Relaxed surfaces of Hf3PtC2 (Cmcm)

Miller indices refer to the conventional cell with roughly a = 3.3 Å, b = 23.2 Å, c = 4.6 Å. A slab's termination, or an adsorbate's site, needn't be the most stable one. Unless it was free, the lattice is the bulk crystal's, which may come from another functional.

A (010) slab (4 C, 6 Hf and 2 Pt atoms), relaxed in r2SCAN:
12
Lattice="3.2492 0 0 0 4.6497 0 0 0 25.096" pbc="T T F"
Pt 0 1.162 7.611
Hf 1.625 3.487 8.439
C 0 3.487 10.007
Hf 0 1.162 10.22
C 1.625 1.162 11.719
Hf 1.625 3.487 11.718
Hf 0 1.162 13.378
C 0 3.487 13.377
Hf 1.625 3.487 14.876
C 1.625 1.162 15.089
Hf 0 1.162 16.656
Pt 1.625 3.487 17.485

A (001) slab (12 C, 18 Hf and 6 Pt atoms), relaxed in r2SCAN:
36
Lattice="3.2492 0 0 -1.6246 11.5471 0 0 0 26.6242" pbc="T T F"
C 1.625 3.17 7.542
C 1.625 6.534 7.454
Hf 0 7.997 7.532
Pt -0.002 10.732 7.541
Hf 0.001 4.819 7.606
Hf 0.001 1.599 7.756
C 0.001 8.253 9.739
Hf 1.625 9.921 9.745
C 0 4.921 9.82
Hf 1.625 6.575 9.844
Pt 1.627 0.691 9.868
Hf 1.625 3.392 9.912
C 1.625 6.602 12.131
Hf 0 8.102 12.124
Hf -0.001 1.596 12.176
C 1.624 3.258 12.195
Hf 0 4.915 12.166
Pt -0.005 10.794 12.151
C 0 8.289 14.429
Hf 1.625 9.952 14.449
Pt 1.63 0.753 14.473
Hf 1.624 3.445 14.5
C 0 4.945 14.494
Hf 1.625 6.632 14.459
Hf 0 8.155 16.712
Hf 0 4.972 16.78
C 1.624 6.626 16.804
Pt -0.002 10.856 16.756
Hf 0 1.626 16.879
C 1.624 3.294 16.885
Hf 1.624 9.948 18.868
Hf 1.624 6.729 19.019
Pt 1.626 0.815 19.083
Hf 1.624 3.55 19.093
C 0 8.377 19.082
C 0 5.013 19.17

A (170) slab (20 C, 30 Hf and 10 Pt atoms), relaxed in r2SCAN:
60
Lattice="4.6497 0 0 0 16.2068 0 0 0 25.2782" pbc="T T F"
Hf 1.162 3.295 7.806
Pt 1.162 7.194 7.842
C 1.162 1.118 7.888
C 3.487 3.526 7.894
C 1.162 12.508 7.916
C 3.487 14.898 7.901
Hf 3.487 1.029 7.989
Hf 3.487 12.692 8.035
Hf 1.162 14.898 8.006
Pt 3.487 8.955 8.06
Hf 1.162 10.253 8.096
Hf 3.487 5.797 8.358
Hf 1.162 0.991 10.143
Pt 1.162 4.73 10.083
C 3.487 1.081 10.177
C 1.162 14.938 10.204
Hf 3.487 3.331 10.282
C 1.162 10.195 10.29
Hf 1.162 12.607 10.294
C 3.487 12.581 10.253
Hf 3.487 14.945 10.257
Hf 1.162 7.802 10.371
Hf 3.487 10.36 10.383
Pt 3.487 6.136 10.979
Pt 1.162 2.745 12.236
Hf 3.487 1.104 12.522
Hf 1.162 14.914 12.451
C 3.487 15.041 12.546
C 1.162 12.698 12.611
Hf 3.487 12.702 12.621
C 1.162 8.005 12.732
Hf 1.162 10.345 12.658
C 3.487 10.349 12.667
Hf 1.162 5.735 12.756
Hf 3.487 8.133 12.828
Pt 3.487 4.095 13.042
Pt 1.162 0.704 14.299
Hf 1.162 12.686 14.895
Hf 3.487 15.245 14.907
Hf 1.162 3.509 14.996
Hf 1.162 8.102 15.021
Hf 3.487 10.439 14.985
C 1.162 10.465 15.025
C 3.487 12.852 14.988
C 1.162 5.758 15.101
Hf 3.487 5.848 15.135
C 3.487 8.109 15.074
Pt 3.487 2.11 15.195
Hf 1.162 1.042 16.92
Hf 1.162 10.354 17.243
Hf 3.487 12.793 17.182
Pt 1.162 14.092 17.218
Hf 1.162 5.811 17.289
Hf 3.487 8.149 17.273
C 1.162 3.314 17.385
C 3.487 5.721 17.39
C 1.162 8.148 17.377
C 3.487 10.539 17.362
Pt 3.487 15.852 17.437
Hf 3.487 3.545 17.473

A (021) slab (12 C, 18 Hf and 6 Pt atoms), relaxed in r2SCAN:
36
Lattice="3.2492 0 0 -1.6246 12.4481 0 0 0 27.531" pbc="T T F"
Hf 0 7.183 7.652
C 1.625 5.774 8.058
Pt 0 11.743 8.131
Hf 0 4.202 8.766
Hf 1.625 9.752 9.182
C 1.625 2.633 9.256
C 0 8.149 9.578
Hf 0 1.119 9.751
Hf 1.625 6.599 10.275
C 0 5.012 10.821
Pt 0 11.394 10.838
Hf 1.625 3.604 11.416
Hf 0 8.833 11.857
Pt 1.625 1.162 12.408
C 1.625 7.427 12.394
Hf 0 5.866 12.993
Hf 1.625 11.396 13.259
C 1.625 4.32 13.618
C 0 9.865 13.913
Hf 0 2.789 14.272
Hf 1.625 8.319 14.538
Pt 1.625 0.575 15.123
C 0 6.758 15.137
Hf 1.625 5.352 15.674
Hf 0 10.581 16.115
Pt 1.625 2.79 16.693
C 1.625 9.173 16.71
Hf 0 7.586 17.256
Hf 0 0.618 17.78
C 1.625 6.036 17.953
Hf 0 4.433 18.349
C 0 11.551 18.275
Hf 1.625 9.983 18.765
Pt 1.625 2.442 19.4
C 0 8.411 19.473
Hf 1.625 7.002 19.879
